Relaxed structures: P63/mmc Ti2AlC(0001) on Fm-3m CaF2(111)

7 cells of Ti2AlC(0001) on 4 of CaF2(111), with [41-50] along [10-1]; the film is strained by −5.0% and −5.0% in the plane and +2.6% along its normal. The learned potential PET-MAD placed the film on the substrate, for up to three pairs of terminations. DFT then relaxed up to 6 Å on each side of the interface, with the rest of the substrate held and the rest of the film rigid, and the same atoms of each slab alone.

The strained slab of P63/mmc Ti2AlC(0001) alone (14 Al, 14 C and 28 Ti atoms), relaxed in r2SCAN+rVV10:
56
Lattice="7.6747 0 0 -3.8374 6.6465 0 0 0 25.6" pbc="T T F"
Ti 4.307 0.524 6.961
Ti -0.626 1.474 6.961
Ti 2.115 2.423 6.961
Ti 4.856 3.373 6.961
Ti -0.078 4.322 6.961
Ti 2.663 5.272 6.961
Ti -2.271 6.221 6.961
C 2.663 0.84 8.148
C 5.405 1.789 8.148
C 0.471 2.739 8.148
C 3.212 3.688 8.148
C -1.722 4.638 8.148
C 1.019 5.587 8.148
C 3.76 6.537 8.148
Ti 5.953 0.206 9.35
Ti 1.019 1.156 9.35
Ti 3.76 2.105 9.35
Ti -1.174 3.055 9.35
Ti 1.567 4.004 9.35
Ti 4.308 4.954 9.35
Ti -0.626 5.903 9.35
Al 4.306 0.522 11.661
Al -0.628 1.471 11.661
Al 2.113 2.421 11.661
Al 4.854 3.37 11.661
Al -0.08 4.32 11.661
Al 2.662 5.269 11.661
Al -2.272 6.219 11.661
Ti 5.955 0.204 13.952
Ti 1.022 1.153 13.952
Ti 3.763 2.103 13.952
Ti -1.171 3.052 13.952
Ti 1.57 4.002 13.952
Ti 4.311 4.951 13.952
Ti -0.623 5.901 13.952
C 2.668 0.835 15.144
C 5.409 1.785 15.144
C 0.475 2.735 15.144
C 3.216 3.684 15.144
C -1.718 4.633 15.144
C 1.023 5.583 15.144
C 3.764 6.532 15.144
Ti 4.312 0.519 16.341
Ti -0.622 1.469 16.341
Ti 2.119 2.418 16.341
Ti 4.86 3.368 16.341
Ti -0.073 4.317 16.341
Ti 2.667 5.267 16.341
Ti -2.266 6.216 16.341
Al 5.96 0.204 18.616
Al 1.027 1.154 18.616
Al 3.768 2.103 18.616
Al -1.166 3.053 18.616
Al 1.575 4.003 18.616
Al 4.316 4.952 18.616
Al -0.618 5.902 18.616

The interface (14 Al, 14 C, 24 Ca, 48 F and 28 Ti atoms), relaxed in r2SCAN+rVV10:
128
Lattice="7.6747 0 0 -3.8374 6.6465 0 0 0 44.8" pbc="T T F"
F 0.004 0.002 6.761
F 3.842 0.002 6.761
F -1.914 3.325 6.761
F 1.923 3.325 6.761
Ca 1.921 1.106 7.57
Ca 5.758 1.106 7.57
Ca 0.002 4.429 7.57
Ca 3.839 4.429 7.57
F 0.004 2.216 8.36
F 3.842 2.216 8.36
F -1.914 5.539 8.36
F 1.923 5.539 8.36
F 1.919 1.107 9.902
F 5.756 1.107 9.902
F 0 4.431 9.902
F 3.838 4.431 9.902
Ca -0.004 2.215 10.686
Ca 3.834 2.215 10.686
Ca -1.922 5.538 10.686
Ca 1.915 5.538 10.686
F 1.919 3.322 11.475
F 5.756 3.322 11.475
F 0 6.645 11.475
F 3.838 6.645 11.475
F 0 2.216 13.046
F 3.837 2.216 13.046
F -1.919 5.539 13.046
F 1.919 5.539 13.046
Ca 0 0 13.829
Ca 3.837 0 13.829
Ca -1.919 3.323 13.829
Ca 1.919 3.323 13.829
F 1.919 1.108 14.613
F 5.756 1.108 14.613
F 0 4.431 14.613
F 3.837 4.431 14.613
F 0 0 16.179
F 3.837 0 16.179
F -1.919 3.323 16.179
F 1.919 3.323 16.179
Ca 1.919 1.108 16.963
Ca 5.756 1.108 16.963
Ca 0 4.431 16.963
Ca 3.837 4.431 16.963
F 0 2.216 17.746
F 3.837 2.216 17.746
F -1.919 5.539 17.746
F 1.919 5.539 17.746
F 1.903 1.129 19.308
F 5.778 1.114 19.309
F -0.007 4.407 19.305
F 3.835 4.429 19.323
Ca -0.002 2.216 20.109
Ca 3.817 2.218 20.089
Ca -1.911 5.519 20.085
Ca 1.93 5.555 20.092
F -0.003 6.642 20.768
F 0.056 0.023 20.911
F 5.752 3.268 20.919
F 1.863 3.362 20.927
F 3.707 2.104 22.382
F -1.77 5.487 22.393
F 1.894 5.727 22.4
F -0.012 2.204 22.611
Ca 3.832 0.001 23.126
Ca 5.7 3.31 23.268
Ca 1.926 3.371 23.272
Ca -3.776 6.592 23.257
F 3.831 4.42 23.403
F 2.002 0.723 24.285
F 5.279 1.276 24.341
F 0.293 4.704 24.279
Al 2.122 0.374 26.276
Al 4.956 1.299 26.283
Al 0.497 5.018 26.274
Al -0.03 2.225 26.475
Al 2.723 3.188 26.475
Al -2.233 4.151 26.47
Al 3.249 6.023 26.468
Ti 3.803 0.016 28.597
Ti 6.537 0.975 28.686
Ti 1.607 1.906 28.686
Ti 4.358 2.864 28.679
Ti -0.572 3.816 28.685
Ti 2.153 4.761 28.681
Ti -2.778 5.721 28.683
C 0.508 0.65 29.885
C 3.259 1.589 29.857
C 5.998 2.555 29.883
C 1.065 3.494 29.884
C 3.803 4.448 29.875
C -1.123 5.406 29.858
C 1.598 6.35 29.858
Ti 2.165 0.332 31.054
Ti 4.893 1.28 31.054
Ti -0.035 2.234 31.07
Ti 2.711 3.176 31.06
Ti -2.224 4.139 31.059
Ti 0.512 5.089 31.054
Ti 3.246 6.031 31.06
Al 3.804 0.018 33.378
Al 6.545 0.968 33.378
Al 1.611 1.917 33.378
Al 4.352 2.867 33.378
Al -0.582 3.816 33.378
Al 2.159 4.766 33.378
Al -2.775 5.715 33.378
Ti 2.159 0.336 35.668
Ti 4.901 1.285 35.668
Ti -0.033 2.235 35.668
Ti 2.708 3.184 35.668
Ti -2.226 4.134 35.668
Ti 0.515 5.083 35.668
Ti 3.256 6.033 35.668
C 0.516 0.651 36.855
C 3.257 1.601 36.855
C 5.998 2.55 36.855
C 1.064 3.499 36.855
C 3.805 4.449 36.855
C -1.129 5.399 36.855
C 1.612 6.348 36.855
Ti 3.803 0.017 38.054
Ti 6.544 0.966 38.054
Ti 1.61 1.916 38.054
Ti 4.351 2.865 38.054
Ti -0.582 3.815 38.054
Ti 2.159 4.764 38.054
Ti -2.775 5.714 38.054

The strained slab of P63/mmc Ti2AlC(0001) alone (14 Al, 14 C and 28 Ti atoms), relaxed in r2SCAN+rVV10:
56
Lattice="7.6747 0 0 -3.8374 6.6465 0 0 0 25.6" pbc="T T F"
Al 2.153 0.334 6.956
Al 4.894 1.284 6.956
Al -0.04 2.233 6.955
Al 2.701 3.183 6.956
Al -2.233 4.133 6.956
Al 0.508 5.082 6.956
Al 3.249 6.031 6.956
Ti 3.796 0.019 9.242
Ti 6.537 0.968 9.242
Ti 1.603 1.918 9.242
Ti 4.345 2.867 9.242
Ti -0.589 3.817 9.242
Ti 2.152 4.766 9.242
Ti -2.782 5.716 9.242
C 0.507 0.652 10.44
C 3.248 1.602 10.44
C 5.989 2.551 10.44
C 1.055 3.501 10.44
C 3.796 4.45 10.44
C -1.137 5.4 10.44
C 1.603 6.349 10.44
Ti 2.151 0.337 11.626
Ti 4.892 1.286 11.626
Ti -0.041 2.236 11.626
Ti 2.7 3.185 11.626
Ti -2.234 4.135 11.626
Ti 0.507 5.084 11.626
Ti 3.248 6.034 11.626
Al 3.796 0.023 13.94
Al 6.537 0.972 13.94
Al 1.603 1.922 13.94
Al 4.344 2.871 13.94
Al -0.589 3.821 13.94
Al 2.152 4.77 13.94
Al -2.782 5.72 13.94
Ti 2.152 0.341 16.231
Ti 4.893 1.29 16.231
Ti -0.041 2.24 16.231
Ti 2.7 3.189 16.231
Ti -2.233 4.138 16.231
Ti 0.507 5.088 16.231
Ti 3.248 6.037 16.231
C 0.508 0.656 17.417
C 3.249 1.605 17.417
C 5.99 2.555 17.417
C 1.056 3.504 17.417
C 3.797 4.454 17.417
C -1.136 5.403 17.417
C 1.605 6.353 17.417
Ti 3.796 0.021 18.617
Ti 6.537 0.971 18.617
Ti 1.603 1.92 18.617
Ti 4.344 2.87 18.617
Ti -0.59 3.819 18.617
Ti 2.151 4.769 18.617
Ti -2.783 5.718 18.617
